Relaxed structures from a DFT study of randomly placed Cu atoms on Al sites in RhAl (Pm-3m); 11.8 per 100 lattice sites, or 24% of the Al sites

They can include metastable forms, forms that only their symmetry keeps from distorting, and reference structures, such as a clean host or a free molecule. Many lattices were held, and may come from another functional. Learned potentials proposed many of the starting structures, and made any amorphous part.

A periodic cell (81 Al, 25 Cu and 106 Rh atoms), relaxed in PBEsol with the lattice free:
212
Lattice="-0.001 -11.8345 5.917 2.9618 -5.9201 -11.8402 14.8025 2.9598 2.9585" pbc="T T T"
Al 4.429 -7.419 -10.332
Rh 2.954 -8.865 -8.878
Rh 5.93 -8.894 -8.878
Rh 2.954 -5.927 -8.917
Rh 5.928 -5.919 -8.895
Rh 8.869 -5.919 -8.857
Rh 11.833 -5.918 -8.855
Al 4.402 -13.301 -7.402
Al 7.433 -10.35 -7.387
Al 4.393 -10.315 -7.35
Cu 10.369 -10.343 -7.393
Cu 4.432 -7.39 -7.383
Al 10.358 -7.431 -7.409
Al 13.371 -7.394 -7.385
Al 16.29 -4.485 -7.441
Al 4.403 -4.444 -7.363
Al 7.406 -4.436 -7.368
Al 10.356 -4.439 -7.389
Al 13.333 -4.446 -7.397
Al 7.358 -7.396 -7.342
Rh 5.922 -2.961 -5.953
Rh 8.898 -2.951 -5.96
Rh 2.986 -14.819 -5.949
Rh 5.921 -14.794 -5.936
Rh 2.985 -11.858 -5.928
Rh 5.93 -11.859 -5.938
Rh 8.867 -11.827 -5.923
Rh 11.856 -11.839 -5.945
Rh 2.943 -8.876 -5.901
Rh 5.929 -8.906 -5.927
Rh 8.885 -8.88 -5.9
Rh 14.796 -8.882 -5.942
Rh 11.833 -8.839 -5.904
Rh 2.968 -5.905 -5.912
Rh 5.929 -5.904 -5.935
Rh 8.913 -5.921 -5.925
Rh 11.845 -5.913 -5.898
Rh 14.8 -5.893 -5.901
Rh 11.862 -2.964 -5.926
Rh 14.816 -2.966 -5.942
Rh 2.957 -2.927 -5.904
Al 4.431 -16.287 -4.458
Cu 10.369 -13.315 -4.45
Al 4.434 -7.397 -4.483
Cu 16.286 -7.431 -4.453
Cu 1.51 -4.449 -4.459
Al 13.343 -1.474 -4.45
Al 7.396 -16.28 -4.433
Al 4.397 -13.285 -4.415
Al 7.437 -13.311 -4.446
Al 13.291 -13.273 -4.446
Cu 4.426 -10.368 -4.441
Al 10.398 -10.394 -4.44
Cu 13.352 -10.354 -4.44
Al 7.36 -10.331 -4.44
Cu 16.261 -10.326 -4.421
Cu 7.388 -7.378 -4.439
Al 10.332 -7.397 -4.436
Al 13.37 -7.441 -4.428
Cu 4.447 -4.424 -4.411
Cu 7.379 -4.424 -4.448
Al 10.315 -4.384 -4.44
Al 13.347 -4.434 -4.442
Al 16.332 -4.425 -4.389
Cu 10.332 -1.473 -4.446
Cu 16.3 -1.47 -4.419
Rh 2.99 -14.817 -2.987
Rh 5.929 -14.808 -2.996
Rh 8.88 -14.806 -2.965
Rh 11.846 -14.817 -2.958
Rh 14.806 -14.795 -2.97
Rh 5.937 -11.853 -2.975
Rh 14.816 -11.876 -2.972
Rh 8.86 -11.839 -2.972
Rh 8.876 -8.887 -2.969
Rh 11.827 -8.854 -2.959
Rh 5.924 -5.934 -2.954
Rh 11.841 -5.908 -2.964
Rh 14.784 -5.915 -2.953
Rh 11.855 -2.959 -2.968
Rh 2.949 -2.929 -2.951
Rh 5.94 -2.943 -2.954
Rh 14.782 -2.946 -2.98
Rh 11.848 -11.851 -2.95
Rh 2.929 -11.83 -2.938
Rh 2.951 -8.88 -2.928
Rh 5.907 -8.888 -2.936
Rh 14.792 -8.868 -2.925
Rh 2.965 -5.928 -2.946
Rh 8.909 -5.916 -2.949
Rh 8.885 -2.951 -2.931
Cu 4.435 -13.322 -1.479
Al 7.354 -13.316 -1.457
Al 10.356 -13.279 -1.485
Al 13.34 -13.318 -1.499
Al 16.296 -13.282 -1.462
Al 1.483 -10.362 -1.485
Al 4.435 -10.392 -1.529
Al 7.425 -10.369 -1.49
Cu 10.354 -10.363 -1.482
Al 13.329 -10.372 -1.525
Cu 16.292 -10.367 -1.51
Al 1.489 -7.379 -1.528
Al 7.391 -7.396 -1.54
Al 10.351 -7.43 -1.495
Al 13.333 -7.412 -1.495
Al 16.322 -7.408 -1.521
Al 4.442 -7.349 -1.503
Al 1.498 -4.437 -1.528
Cu 4.449 -4.411 -1.515
Al 7.367 -4.429 -1.533
Al 10.35 -4.422 -1.496
Al 13.367 -4.423 -1.504
Cu 16.283 -4.402 -1.475
Al 1.483 -1.5 -1.478
Cu 4.45 -1.512 -1.479
Al 10.354 -1.479 -1.516
Al 13.363 -1.476 -1.462
Al 7.352 -1.442 -1.487
Rh 2.941 -11.813 0.02
Rh 5.898 -11.797 -0.008
Rh 8.855 -11.825 -0.015
Rh 11.866 -11.839 -0.001
Rh 14.795 -11.833 -0.006
Rh 2.961 -8.866 0.01
Rh 5.912 -8.868 -0.003
Rh 8.858 -8.861 0.009
Rh 11.84 -8.87 0.011
Rh 14.794 -8.878 0.021
Rh 2.967 -5.921 0.019
Rh 5.942 -5.925 0.014
Rh 8.879 -5.912 -0.005
Rh 11.837 -5.916 -0.014
Rh 14.789 -5.935 0.005
Rh 2.951 -2.965 0.026
Rh 5.936 -2.984 0.011
Rh 8.882 -2.972 -0.009
Rh 11.829 -2.971 -0.028
Rh 14.786 -2.96 0.001
Rh 2.947 0.003 0.002
Rh 5.905 0.006 0.028
Rh 8.888 -0.02 0.016
Rh 11.819 -0.018 -0.028
Rh 14.805 0.005 -0.012
Al 10.35 -10.404 1.441
Al 16.333 -10.405 1.446
Al 1.487 -13.36 1.489
Al 4.477 -13.353 1.475
Cu 7.408 -13.335 1.467
Al 1.478 -10.365 1.49
Al 4.438 -10.356 1.478
Al 7.387 -10.401 1.509
Al 13.334 -10.369 1.47
Al 1.477 -7.372 1.473
Al 4.453 -7.38 1.487
Al 7.4 -7.392 1.474
Al 10.353 -7.4 1.479
Al 13.325 -7.404 1.46
Al 1.435 -4.423 1.482
Al 4.441 -4.425 1.453
Al 7.397 -4.387 1.516
Al 10.361 -4.425 1.479
Al 13.33 -4.393 1.462
Al 4.47 -1.49 1.456
Cu 7.39 -1.489 1.487
Al 10.354 -1.486 1.477
Cu 13.319 -1.462 1.493
Cu 13.316 1.436 1.47
Al 10.394 1.464 1.486
Rh 5.891 -11.816 2.937
Rh 8.889 -8.864 2.946
Rh 0.037 -5.925 2.95
Rh 8.894 -5.922 2.942
Rh 11.855 -5.922 2.942
Rh 11.833 -2.988 2.943
Rh 14.827 -2.979 2.941
Rh 14.828 -0.005 2.946
Rh 2.948 -11.814 2.959
Rh 8.886 -11.826 2.962
Rh 11.852 -11.827 2.955
Rh 14.785 -11.803 2.954
Rh 2.965 -8.863 2.963
Rh 5.915 -8.853 2.951
Rh 11.841 -8.883 2.955
Rh 14.797 -8.874 2.962
Rh 2.971 -5.908 2.967
Rh 5.924 -5.919 2.956
Rh 14.803 -5.919 2.952
Rh 5.89 -2.952 2.979
Rh 8.905 -2.951 2.965
Rh 11.812 -0.007 2.961
Al 1.478 -10.359 4.439
Al 4.484 -10.397 4.446
Cu 7.397 -10.366 4.439
Al 10.318 -10.379 4.444
Al 4.446 -7.387 4.45
Al 13.321 -7.393 4.439
Cu 13.325 -1.481 4.439
Al 13.316 -10.378 4.465
Al 7.411 -7.394 4.485
Al 10.367 -7.395 4.45
Al 10.336 -4.416 4.478
Al 13.327 -4.385 4.468
Rh 5.897 -8.876 5.914
Rh 8.907 -8.892 5.924
Rh 11.841 -8.875 5.905
Rh 14.801 -8.869 5.908
Rh 11.863 -5.932 5.885
Rh 14.818 -5.923 5.896
Al 7.395 -10.367 7.369
Al 13.319 -7.393 7.394
Rh 14.8 -8.877 8.861

A periodic cell (81 Al, 25 Cu and 106 Rh atoms), relaxed in PBEsol with the lattice free:
212
Lattice="-2.9625 11.8315 5.9173 2.9627 -5.9167 11.8366 14.8062 2.9559 0.0006" pbc="T T T"
Al 10.38 4.414 1.443
Cu 1.479 1.493 1.485
Al 4.397 1.491 1.47
Al 7.43 1.486 1.473
Cu 10.394 1.456 1.478
Al 13.375 4.42 1.477
Al 7.397 4.451 1.479
Rh 5.912 0.012 2.939
Rh 5.922 2.96 2.936
Rh 0.023 5.921 2.946
Rh 2.972 5.919 2.932
Rh 5.938 5.909 2.934
Rh 11.83 5.914 2.943
Rh 2.977 -0.013 2.959
Rh -0.021 2.959 2.952
Rh 2.998 2.965 2.954
Rh 8.872 2.982 2.96
Rh 11.854 2.993 2.967
Rh 14.814 2.964 2.985
Rh 8.882 5.924 2.961
Al 1.478 -1.476 4.444
Al 1.487 1.521 4.407
Al 7.399 1.484 4.441
Al 10.378 1.484 4.401
Al 13.329 1.477 4.39
Cu 1.465 4.441 4.441
Al 10.374 4.438 4.434
Cu -1.483 7.359 4.421
Al 1.482 7.351 4.45
Al 7.371 7.397 4.447
Cu 13.35 7.425 4.438
Al 4.442 -1.479 4.467
Al 4.44 1.485 4.471
Al 7.398 4.434 4.477
Al 4.398 4.48 4.467
Al 13.325 4.476 4.47
Cu 4.442 7.401 4.46
Al 10.394 7.398 4.454
Al 10.396 10.347 4.497
Al 7.407 10.353 4.492
Rh 2.941 -0.005 5.889
Rh 5.943 -0.005 5.89
Rh 8.899 0.004 5.929
Rh 11.856 -0.002 5.928
Rh 14.798 -0.006 5.923
Rh 0.012 2.947 5.92
Rh 2.963 2.944 5.901
Rh 8.911 2.94 5.913
Rh 11.844 2.939 5.914
Rh 14.807 2.94 5.914
Rh 5.928 2.95 5.873
Rh 2.95 5.926 5.922
Rh 5.939 5.914 5.889
Rh 8.896 5.912 5.91
Rh 11.826 5.912 5.912
Rh 8.875 8.838 5.909
Rh 11.84 8.85 5.942
Rh 0.002 8.876 5.95
Rh 2.942 8.9 5.93
Rh 5.924 8.888 5.92
Rh 0.003 11.817 5.911
Rh 2.948 11.841 5.926
Rh 5.881 11.832 5.91
Rh 8.882 11.824 5.889
Rh 11.873 11.827 5.935
Rh -0.001 5.919 5.955
Al 1.519 -1.478 7.404
Cu 4.436 -1.452 7.422
Al 7.365 -1.47 7.408
Al 10.373 -1.485 7.399
Al 1.477 1.487 7.399
Cu 4.444 1.483 7.413
Al 7.354 1.524 7.404
Al 10.376 1.478 7.438
Al 13.338 1.517 7.399
Al 1.525 4.441 7.388
Cu 4.472 4.441 7.386
Cu 7.369 4.432 7.396
Al 10.379 4.446 7.399
Cu 13.33 4.449 7.403
Al 13.337 7.347 7.402
Al 1.504 7.377 7.403
Cu 4.443 7.368 7.375
Al 7.349 7.381 7.399
Al 10.359 7.427 7.433
Al 1.473 10.342 7.39
Al 4.469 10.316 7.393
Al 13.304 10.324 7.378
Al -1.52 10.383 7.406
Cu 7.42 10.378 7.399
Cu 10.341 10.362 7.407
Cu 10.35 13.281 7.402
Rh 2.95 -2.996 8.871
Rh 5.934 -2.99 8.867
Rh 8.89 -2.954 8.882
Rh 2.927 0.007 8.861
Rh 5.961 0.003 8.864
Rh 8.89 -0.017 8.866
Rh 11.862 -0.007 8.857
Rh 14.816 0.006 8.865
Rh 14.806 2.944 8.89
Rh 0.019 2.956 8.871
Rh 2.955 2.966 8.851
Rh 5.928 2.969 8.892
Rh 8.895 2.956 8.868
Rh 11.857 2.956 8.884
Rh 0.006 5.924 8.871
Rh 2.967 5.928 8.888
Rh 5.92 5.921 8.908
Rh 8.878 5.902 8.865
Rh 11.827 5.911 8.875
Rh 8.85 8.849 8.878
Rh 0.004 8.872 8.883
Rh 2.946 8.895 8.889
Rh 5.906 8.883 8.904
Rh 11.858 8.868 8.877
Rh 5.887 11.846 8.891
Rh 8.882 11.831 8.914
Rh 11.881 11.824 8.902
Al 1.529 -1.463 10.348
Al 7.351 -1.468 10.346
Cu 4.439 -1.448 10.316
Cu 4.443 1.459 10.322
Al 7.377 1.488 10.347
Cu 1.475 4.43 10.349
Al 7.38 4.432 10.344
Al 10.358 4.438 10.346
Al 13.337 4.481 10.315
Al 4.447 7.386 10.332
Al 7.421 7.38 10.349
Al 10.356 10.308 10.304
Al 7.401 10.357 10.314
Al 4.433 -4.413 10.389
Cu 13.335 -1.485 10.365
Al 16.261 -1.484 10.356
Al 10.406 -1.441 10.357
Al 1.542 1.521 10.378
Cu 10.372 1.481 10.352
Al 13.309 1.455 10.361
Al 4.403 4.397 10.358
Al 1.492 7.341 10.353
Cu 10.37 7.389 10.352
Cu 13.323 7.387 10.361
Al 13.332 10.306 10.358
Al 4.44 10.365 10.355
Rh 2.946 -2.953 11.829
Rh 5.938 -2.954 11.825
Rh 8.88 -2.954 11.822
Rh 11.816 -2.952 11.84
Rh 14.829 -2.942 11.838
Rh 2.963 -0.014 11.843
Rh 8.875 -0.008 11.825
Rh 14.824 0.022 11.841
Rh 2.971 2.96 11.839
Rh 5.932 2.953 11.836
Rh 8.885 2.955 11.825
Rh 11.86 2.971 11.839
Rh 14.798 2.954 11.804
Rh 5.916 5.932 11.835
Rh 8.875 5.907 11.836
Rh 14.797 5.904 11.836
Rh -0.004 8.86 11.819
Rh 2.97 8.867 11.827
Rh 8.866 8.884 11.848
Rh 5.929 0.004 11.853
Rh 11.856 0.006 11.865
Rh 0.008 5.917 11.861
Rh 2.959 5.928 11.852
Rh 11.831 5.893 11.851
Rh 5.921 8.885 11.854
Rh 11.831 8.889 11.854
Al 4.44 -1.499 13.322
Al 7.394 -1.457 13.303
Cu 1.483 1.473 13.336
Al 4.403 1.508 13.285
Al 7.388 1.514 13.342
Al 10.366 1.484 13.271
Al 13.338 1.493 13.318
Al 16.289 1.528 13.343
Al 1.519 4.378 13.286
Cu 4.459 4.429 13.333
Cu 7.376 4.426 13.32
Al 10.337 4.432 13.312
Al 13.357 4.437 13.305
Al 1.476 7.407 13.312
Al 4.431 7.351 13.321
Al 7.404 7.351 13.319
Al 10.362 7.38 13.282
Al 13.328 7.378 13.288
Al 10.37 10.343 13.347
Al 13.331 10.334 13.314
Rh 5.907 2.946 14.811
Rh 2.96 2.956 14.828
Rh 8.918 2.954 14.786
Rh 11.84 2.959 14.796
Rh 14.765 2.956 14.791
Rh 0.001 5.897 14.798
Rh 2.928 5.911 14.812
Rh 5.924 5.931 14.825
Rh 8.903 5.917 14.808
Rh 11.839 5.904 14.795
Rh 14.778 5.925 14.801
Rh 11.85 8.843 14.792
Rh 8.877 8.85 14.789
Al 7.407 4.392 16.246
Al 1.474 4.38 16.282
Al 4.431 4.417 16.253
Al 4.426 7.389 16.264
Al 7.404 7.382 16.277
Al 10.369 7.412 16.327
Al 13.334 7.374 16.321
Rh 0.014 5.915 17.733

A periodic cell (81 Al, 25 Cu and 106 Rh atoms), relaxed in PBEsol with the lattice free:
212
Lattice="-0.0015 -5.9145 11.834 -8.8793 8.8704 5.9176 -11.8392 -8.8718 -2.9569" pbc="T T T"
Cu -13.339 -7.354 -1.483
Al -10.397 -7.348 -1.514
Rh -11.823 -8.864 0.006
Rh -14.804 -5.904 0.023
Rh -11.833 -5.931 0.006
Rh -8.869 -5.932 -0.012
Rh -8.861 -2.951 -0.004
Rh -5.916 -2.98 0.003
Cu -4.434 1.482 1.449
Al -13.309 -7.368 1.497
Al -10.37 -7.341 1.513
Al -16.301 -4.459 1.511
Al -13.293 -4.459 1.456
Cu -10.37 -4.44 1.486
Al -7.439 -4.447 1.513
Al -4.4 -4.442 1.483
Al -13.313 -1.491 1.489
Al -10.372 -1.519 1.489
Al -7.407 -1.454 1.477
Al -1.469 -1.478 1.468
Al -4.429 -1.448 1.477
Rh -14.799 -5.908 2.95
Rh -8.863 -5.935 2.947
Rh -5.901 -2.96 2.94
Rh -8.891 2.953 2.948
Rh -11.826 -8.881 2.955
Rh -8.878 -8.883 2.953
Rh -11.854 -5.901 2.97
Rh -5.902 -5.928 2.956
Rh -14.794 -2.95 2.958
Rh -2.959 -2.957 2.975
Rh -17.754 -2.946 2.957
Rh -11.865 -2.947 2.978
Rh -8.868 -2.929 2.954
Rh -20.71 -0.012 2.966
Rh -17.752 0.003 2.981
Rh -14.807 0 2.956
Rh -11.83 -0.002 2.953
Rh -8.896 -0.001 2.965
Rh -5.923 -0.011 2.971
Rh -2.942 -0.006 2.968
Rh -5.903 2.964 2.959
Al -10.369 -10.364 4.436
Al -13.315 -10.328 4.444
Cu -13.316 -7.386 4.45
Cu -10.382 -7.358 4.445
Al -7.439 -7.358 4.439
Cu -16.288 -4.464 4.444
Al -13.327 -4.471 4.447
Cu -10.323 -4.456 4.42
Cu -7.423 -4.441 4.436
Al -4.462 -4.437 4.437
Al -19.253 -1.482 4.431
Al -16.293 -1.513 4.432
Al -13.316 -1.453 4.435
Al -7.39 -1.497 4.429
Al -4.422 -1.464 4.422
Al -1.469 -1.466 4.443
Al -16.256 1.492 4.442
Cu -13.316 1.483 4.448
Al -10.386 1.519 4.441
Al -7.405 1.519 4.412
Al -4.432 1.489 4.43
Al -13.28 4.398 4.411
Cu -7.414 4.417 4.445
Al -10.355 -1.51 4.459
Cu -10.341 4.428 4.459
Rh -11.861 -11.82 5.913
Rh -14.809 -8.892 5.932
Rh -11.827 -8.888 5.926
Rh -8.88 -8.882 5.921
Rh -11.839 -5.892 5.948
Rh -5.898 -5.928 5.92
Rh -11.863 -2.958 5.907
Rh -5.897 -2.956 5.911
Rh -2.956 -2.968 5.911
Rh -0.022 -2.951 5.911
Rh -17.768 -2.938 5.911
Rh -14.797 -2.94 5.924
Rh -8.857 -2.945 5.917
Rh -17.768 0.01 5.915
Rh -14.816 -0.005 5.928
Rh -11.83 -0.001 5.914
Rh -8.871 0.005 5.897
Rh -5.926 -0.015 5.906
Rh -2.961 -0.015 5.911
Rh -11.848 2.949 5.934
Rh -8.881 2.927 5.923
Rh -5.925 2.937 5.915
Rh -14.809 2.974 5.932
Rh -11.865 5.915 5.919
Rh -8.871 5.923 5.921
Rh -14.797 -5.899 5.955
Rh -8.868 -5.922 5.956
Al -10.376 -10.379 7.426
Al -13.325 -10.346 7.413
Al -16.286 -7.391 7.383
Al -13.315 -7.386 7.357
Al -10.368 -7.383 7.372
Al -7.406 -7.395 7.399
Al -4.433 -7.425 7.395
Al -16.315 -4.445 7.361
Al -13.32 -4.445 7.422
Al -10.362 -4.4 7.359
Al -7.402 -4.443 7.361
Al -4.433 -4.444 7.422
Al -1.441 -4.439 7.399
Al -19.255 -1.505 7.39
Al -16.291 -1.484 7.399
Al -13.287 -1.487 7.39
Cu -10.352 -1.488 7.394
Al -7.434 -1.49 7.425
Al -4.445 -1.455 7.388
Al -16.295 1.493 7.399
Al -13.311 1.483 7.366
Al -10.345 1.482 7.431
Al -7.376 1.479 7.384
Cu -4.421 1.504 7.402
Cu -10.356 4.429 7.371
Al -7.404 4.419 7.392
Rh -5.917 -2.974 8.84
Rh -2.957 -2.962 8.85
Rh -11.844 -11.816 8.856
Rh -8.868 -11.82 8.879
Rh -14.809 -8.85 8.878
Rh -8.877 -8.864 8.865
Rh -5.928 -8.866 8.891
Rh -11.844 -8.842 8.863
Rh -17.749 -5.929 8.881
Rh -14.806 -5.916 8.887
Rh -11.827 -5.918 8.886
Rh -8.881 -5.914 8.894
Rh -5.931 -5.924 8.865
Rh -2.955 -5.916 8.865
Rh -17.752 -2.952 8.872
Rh -14.81 -2.952 8.865
Rh -11.84 -2.958 8.878
Rh -8.882 -3.003 8.877
Rh -14.804 -0.002 8.877
Rh -11.864 -0.011 8.872
Rh -8.861 0.001 8.857
Rh -5.915 -0.007 8.868
Rh -8.868 2.949 8.864
Rh -5.933 2.941 8.884
Rh -11.852 2.962 8.89
Rh -8.884 5.927 8.873
Al -10.316 -1.452 10.324
Cu -7.392 -1.488 10.347
Al -13.277 1.475 10.345
Al -7.433 1.477 10.346
Al -10.319 4.399 10.319
Cu -13.299 -10.377 10.351
Al -7.437 -10.357 10.354
Cu -10.393 -10.346 10.376
Al -16.3 -7.393 10.362
Al -13.319 -7.395 10.363
Al -10.363 -7.424 10.365
Al -7.395 -7.397 10.368
Al -4.434 -7.359 10.375
Cu -19.245 -4.442 10.357
Al -16.293 -4.437 10.358
Cu -13.317 -4.43 10.36
Al -10.392 -4.426 10.362
Al -7.367 -4.395 10.393
Cu -4.442 -4.434 10.389
Al -1.476 -4.428 10.393
Al -16.299 -1.492 10.353
Al -13.315 -1.518 10.383
Al -4.469 -1.517 10.355
Cu -10.347 1.47 10.354
Cu -7.4 4.428 10.366
Rh -14.813 -8.863 11.845
Rh -11.856 -8.848 11.837
Rh -8.899 -5.92 11.822
Rh -5.938 -5.943 11.83
Rh -2.939 -5.934 11.828
Rh -14.822 -2.964 11.828
Rh -11.82 -2.952 11.831
Rh -8.904 -2.956 11.824
Rh -17.76 -2.943 11.838
Rh -5.917 -2.934 11.843
Rh -2.96 -2.931 11.808
Rh -14.81 0.011 11.809
Rh -11.837 -0.003 11.825
Rh -5.916 0.007 11.844
Rh -11.844 2.971 11.841
Rh -8.887 2.953 11.843
Rh -17.753 -5.924 11.852
Rh -14.801 -5.913 11.852
Rh -11.835 -5.913 11.854
Rh -8.872 -0.012 11.858
Al -16.281 -7.39 13.312
Cu -19.25 -4.428 13.304
Al -16.319 -4.424 13.321
Al -13.314 -4.393 13.317
Al -10.322 -4.425 13.313
Cu -7.385 -4.427 13.311
Al -16.254 -1.486 13.302
Cu -13.323 -1.478 13.308
Al -10.395 -1.483 13.344
Al -7.401 -1.518 13.309
Al -4.402 -1.513 13.315
Al -10.344 1.477 13.293
Al -7.409 1.501 13.324
Rh -14.819 -2.954 14.799
Rh -11.836 -2.972 14.781
Rh -11.848 0.018 14.8
Rh -8.872 0 14.778
Rh -5.915 -0.005 14.788
Rh -8.898 2.945 14.808
Al -10.355 1.444 16.273
Al -7.407 1.468 16.288
